Relaxed structures: Ge0.9375Sn0.0625/Si0.46875Ge0.53125 on Ge(001)

Each layer is strained to the substrate's lattice, and an alloy is one quasirandom cell.

A superlattice of the two layers (Ge74Si20Sn2), relaxed in r2SCAN:
96
Lattice="7.9903 0 0 0 7.9903 0 0 0 33.6421" pbc="T T T"
Ge 4.02 3.996 0.713
Ge 3.996 7.986 0.733
Ge 0.001 0 0.786
Ge 7.967 3.991 0.766
Ge 2.013 3.993 2.116
Ge 2.014 0 2.18
Ge 5.977 4 2.192
Ge 5.978 7.982 2.184
Ge 2.017 2.027 3.555
Ge 5.974 1.995 3.597
Ge 2.005 5.961 3.564
Ge 5.984 5.993 3.619
Ge 0.02 2.017 4.955
Ge 3.975 2.016 5.021
Ge 0.022 5.971 5.004
Ge 3.972 5.971 5.023
Ge 0.083 0.026 6.346
Ge 0.002 3.965 6.435
Ge 3.904 7.989 6.398
Ge 3.994 3.992 6.484
Ge 1.971 0.024 7.87
Sn 6.01 0.018 7.887
Ge 1.976 3.977 7.884
Ge 6.015 3.968 7.893
Ge 1.994 2.001 9.347
Ge 6.09 5.896 9.349
Ge 1.912 5.998 9.256
Ge 5.991 2.084 9.439
Ge 0.02 2.019 10.813
Ge 3.971 2.023 10.825
Ge 0.029 5.973 10.802
Sn 3.977 5.979 10.807
Ge 0.001 0.002 12.214
Ge 3.998 0.09 12.303
Ge 3.964 3.915 12.345
Ge 0.035 3.996 12.255
Ge 1.977 0.018 13.677
Ge 6.016 0.023 13.681
Ge 1.975 3.978 13.744
Ge 6.016 3.978 13.673
Ge 1.968 1.978 15.14
Ge 6.024 2.006 15.119
Ge 1.993 6.013 15.11
Ge 5.997 5.989 15.076
Ge 4.001 1.994 16.506
Ge 4.008 6 16.507
Ge 7.978 6 16.525
Ge 7.986 1.994 16.57
Ge 4.032 0.003 17.932
Ge 3.975 3.995 17.922
Ge 0.019 4.007 17.959
Ge 7.954 7.983 17.969
Si 5.98 0.02 19.347
Si 2.009 4.003 19.311
Ge 5.979 3.975 19.347
Ge 2.01 7.983 19.323
Ge 2.025 2.031 20.69
Si 5.966 1.968 20.698
Ge 2.029 5.959 20.714
Ge 5.962 6.024 20.719
Si 4.019 1.998 22.056
Ge 7.964 1.998 22.067
Ge 0 5.992 22.113
Si 3.995 5.992 22.106
Si 0.026 0.014 23.446
Si 3.969 0.014 23.389
Si 4.029 3.981 23.39
Si 7.958 3.981 23.447
Si 2.013 0.033 24.75
Ge 2.013 3.963 24.749
Ge 5.978 0.028 24.756
Si 5.978 3.966 24.755
Si 2.028 1.969 26.116
Si 5.963 2.027 26.118
Ge 2.028 6.024 26.12
Ge 5.961 5.96 26.121
Si 3.994 1.999 27.448
Ge 0.001 1.999 27.452
Si 3.998 5.992 27.501
Ge 7.987 5.992 27.508
Ge 4.03 0.015 28.833
Ge 3.964 3.981 28.837
Ge 7.954 0.017 28.897
Ge 0.029 3.979 28.902
Ge 2.016 0.008 30.241
Si 5.972 0.034 30.264
Si 2.016 3.986 30.255
Ge 5.973 3.961 30.264
Ge 2.032 2.021 31.643
Si 5.958 1.968 31.633
Ge 2.031 5.968 31.626
Ge 5.959 6.024 31.618
Si 4.027 1.992 33.004
Ge 7.957 1.991 32.996
Si 4.001 5.996 33.01
Ge 7.985 5.996 33.008
